Relaxed surfaces of AlZn (P4/nmm)

Miller indices refer to the conventional cell with roughly a = 2.8 Å, c = 7.8 Å. A slab's termination, or an adsorbate's site, needn't be the most stable one. Unless it was free, the lattice is the bulk crystal's, which may come from another functional.

A (102) slab (8 Al and 8 Zn atoms), relaxed in RPBE:
16
Lattice="2.8625 0 0 0 9.7973 0 0 0 20.9541" pbc="T T F"
Al 0.716 6.874 6.949
Zn 2.147 9.303 6.898
Zn 0.716 1.873 6.967
Al 2.147 4.326 6.966
Al 2.147 2.648 9.328
Al 0.716 5.228 9.277
Zn 2.147 7.662 9.288
Zn 0.716 0.206 9.368
Al 0.716 3.565 11.626
Zn 2.147 6.007 11.586
Al 2.147 0.985 11.677
Zn 0.716 8.349 11.667
Al 0.716 1.888 13.988
Zn 2.147 4.34 13.987
Al 2.147 9.136 14.005
Zn 0.716 6.708 14.056

A (102) slab with Cl added as an adsorbate (16 Al, 1 Cl and 16 Zn atoms), relaxed in RPBE with the first 16 atoms held:
33
Lattice="5.725 0 0 0 9.7973 0 0 0 20.9541" pbc="T T F"
Zn 2.147 9.303 5.648
Zn 5.009 9.303 5.648
Zn 0.716 1.873 5.717
Zn 3.578 1.873 5.717
Al 2.147 4.326 5.716
Al 5.009 4.326 5.716
Al 0.716 6.874 5.699
Al 3.578 6.874 5.699
Al 0.716 5.228 8.027
Al 3.578 5.228 8.027
Zn 2.147 7.662 8.038
Zn 5.009 7.662 8.038
Zn 0.716 0.206 8.118
Zn 3.578 0.206 8.118
Al 2.147 2.648 8.078
Al 5.009 2.648 8.078
Zn 2.147 6.006 10.333
Zn 5.009 6.025 10.344
Al 2.147 0.97 10.444
Al 5.009 0.994 10.392
Al 0.719 3.555 10.36
Al 3.575 3.555 10.36
Zn 0.75 8.36 10.434
Zn 3.543 8.36 10.434
Al 0.714 1.922 12.69
Al 3.58 1.922 12.69
Al 5.009 9.171 12.688
Zn 2.147 4.377 12.792
Zn 5.009 4.38 12.78
Zn 0.734 6.756 12.819
Zn 3.56 6.756 12.819
Al 2.147 9.213 13.346
Cl 2.147 9.295 15.534

A (102) slab with Cl added as an adsorbate (16 Al, 1 Cl and 16 Zn atoms), relaxed in RPBE with the first 16 atoms held:
33
Lattice="5.725 0 0 0 9.7973 0 0 0 20.9541" pbc="T T F"
Zn 2.147 9.303 5.648
Zn 5.009 9.303 5.648
Zn 0.716 1.873 5.717
Zn 3.578 1.873 5.717
Al 2.147 4.326 5.716
Al 5.009 4.326 5.716
Al 0.716 6.874 5.699
Al 3.578 6.874 5.699
Al 0.716 5.228 8.027
Al 3.578 5.228 8.027
Zn 2.147 7.662 8.038
Zn 5.009 7.662 8.038
Zn 0.716 0.206 8.118
Zn 3.578 0.206 8.118
Al 2.147 2.648 8.078
Al 5.009 2.648 8.078
Zn 2.147 5.98 10.339
Zn 5.009 6.004 10.311
Al 2.147 1.033 10.416
Al 0.716 3.538 10.398
Al 3.578 3.538 10.398
Zn 0.722 8.366 10.358
Zn 3.572 8.366 10.358
Al 5.009 1.059 10.529
Zn 5.009 4.424 12.659
Al 5.009 9.05 12.658
Al 2.147 9.157 12.69
Zn 2.147 4.309 12.812
Zn 0.75 6.707 12.833
Zn 3.544 6.707 12.833
Al 0.739 1.884 12.887
Al 3.555 1.884 12.887
Cl 5.009 1.927 14.92

A (102) slab (16 Al and 16 Zn atoms), relaxed in RPBE with the first 16 atoms held:
32
Lattice="5.725 0 0 0 9.7973 0 0 0 20.9541" pbc="T T F"
Zn 2.147 9.303 5.648
Zn 5.009 9.303 5.648
Zn 0.716 1.873 5.717
Zn 3.578 1.873 5.717
Al 2.147 4.326 5.716
Al 5.009 4.326 5.716
Al 0.716 6.874 5.699
Al 3.578 6.874 5.699
Al 0.716 5.228 8.027
Al 3.578 5.228 8.027
Zn 2.147 7.662 8.038
Zn 5.009 7.662 8.038
Zn 0.716 0.206 8.118
Zn 3.578 0.206 8.118
Al 2.147 2.648 8.078
Al 5.009 2.648 8.078
Zn 2.147 5.986 10.337
Zn 5.009 5.987 10.338
Al 2.147 0.987 10.409
Al 5.009 0.986 10.41
Al 0.715 3.546 10.371
Al 3.578 3.546 10.371
Zn 0.716 8.333 10.386
Zn 3.578 8.333 10.386
Al 0.716 1.865 12.713
Al 3.578 1.865 12.713
Al 2.147 9.107 12.71
Al 5.009 9.106 12.711
Zn 2.147 4.313 12.806
Zn 5.009 4.313 12.809
Zn 0.716 6.681 12.85
Zn 3.578 6.681 12.85

A (102) slab with OH added as an adsorbate (16 Al, 1 H, 1 O and 16 Zn atoms), relaxed in RPBE with the first 16 atoms held:
34
Lattice="5.725 0 0 0 9.7973 0 0 0 20.9541" pbc="T T F"
Zn 2.147 9.303 5.648
Zn 5.009 9.303 5.648
Zn 0.716 1.873 5.717
Zn 3.578 1.873 5.717
Al 2.147 4.326 5.716
Al 5.009 4.326 5.716
Al 0.716 6.874 5.699
Al 3.578 6.874 5.699
Al 0.716 5.228 8.027
Al 3.578 5.228 8.027
Zn 2.147 7.662 8.038
Zn 5.009 7.662 8.038
Zn 0.716 0.206 8.118
Zn 3.578 0.206 8.118
Al 2.147 2.648 8.078
Al 5.009 2.648 8.078
Zn 2.147 6.048 10.256
Zn 5.009 5.961 10.327
Al 5.009 1.005 10.401
Al 0.721 3.518 10.421
Al 3.573 3.518 10.421
Zn 0.693 8.36 10.352
Zn 3.601 8.36 10.352
Al 2.147 1.013 10.49
Zn 2.147 4.615 12.531
Al 2.147 9.021 12.626
Al 5.009 9.163 12.712
Al 0.673 1.828 12.827
Al 3.62 1.828 12.827
Zn 5.009 4.29 12.763
Zn 0.646 6.747 12.839
Zn 3.648 6.747 12.839
O 2.147 2.029 14.087
H 2.147 2.84 14.633

A (102) slab with OH added as an adsorbate (16 Al, 1 H, 1 O and 16 Zn atoms), relaxed in RPBE with the first 16 atoms held:
34
Lattice="5.725 0 0 0 9.7973 0 0 0 20.9541" pbc="T T F"
Zn 2.147 9.303 5.648
Zn 5.009 9.303 5.648
Zn 0.716 1.873 5.717
Zn 3.578 1.873 5.717
Al 2.147 4.326 5.716
Al 5.009 4.326 5.716
Al 0.716 6.874 5.699
Al 3.578 6.874 5.699
Al 0.716 5.228 8.027
Al 3.578 5.228 8.027
Zn 2.147 7.662 8.038
Zn 5.009 7.662 8.038
Zn 0.716 0.206 8.118
Zn 3.578 0.206 8.118
Al 2.147 2.648 8.078
Al 5.009 2.648 8.078
Al 0.716 3.6 10.317
Zn 2.152 6.01 10.34
Zn 5.004 6.01 10.34
Zn 3.578 8.34 10.34
Al 2.134 1.006 10.44
Al 5.022 1.006 10.44
Al 3.578 3.561 10.358
Zn 0.716 8.351 10.473
Al 3.578 1.931 12.652
Al 0.716 2.043 12.67
Al 2.228 9.069 12.715
Al 4.929 9.069 12.715
Zn 2.156 4.37 12.786
Zn 5.001 4.37 12.786
Zn 0.716 6.702 12.824
Zn 3.578 6.673 12.904
O 0.716 0.256 13.776
H 0.716 0.267 14.755

A (102) slab with OH added as an adsorbate (16 Al, 1 H, 1 O and 16 Zn atoms), relaxed in RPBE with the first 16 atoms held:
34
Lattice="5.725 0 0 0 9.7973 0 0 0 20.9541" pbc="T T F"
Zn 2.147 9.303 5.648
Zn 5.009 9.303 5.648
Zn 0.716 1.873 5.717
Zn 3.578 1.873 5.717
Al 2.147 4.326 5.716
Al 5.009 4.326 5.716
Al 0.716 6.874 5.699
Al 3.578 6.874 5.699
Al 0.716 5.228 8.027
Al 3.578 5.228 8.027
Zn 2.147 7.662 8.038
Zn 5.009 7.662 8.038
Zn 0.716 0.206 8.118
Zn 3.578 0.206 8.118
Al 2.147 2.648 8.078
Al 5.009 2.648 8.078
Zn 2.146 6.023 10.339
Zn 5.008 6.009 10.326
Al 2.147 0.993 10.396
Al 5.008 0.971 10.445
Al 0.713 3.553 10.359
Al 3.581 3.554 10.359
Zn 0.678 8.365 10.431
Zn 3.609 8.365 10.434
Al 0.714 1.922 12.69
Al 3.572 1.92 12.691
Al 2.13 9.167 12.686
Zn 2.143 4.377 12.774
Zn 5.004 4.378 12.787
Zn 0.685 6.757 12.791
Zn 3.588 6.755 12.796
Al 4.985 9.224 13.428
O 4.848 9.257 15.175
H 5.626 9.182 15.745
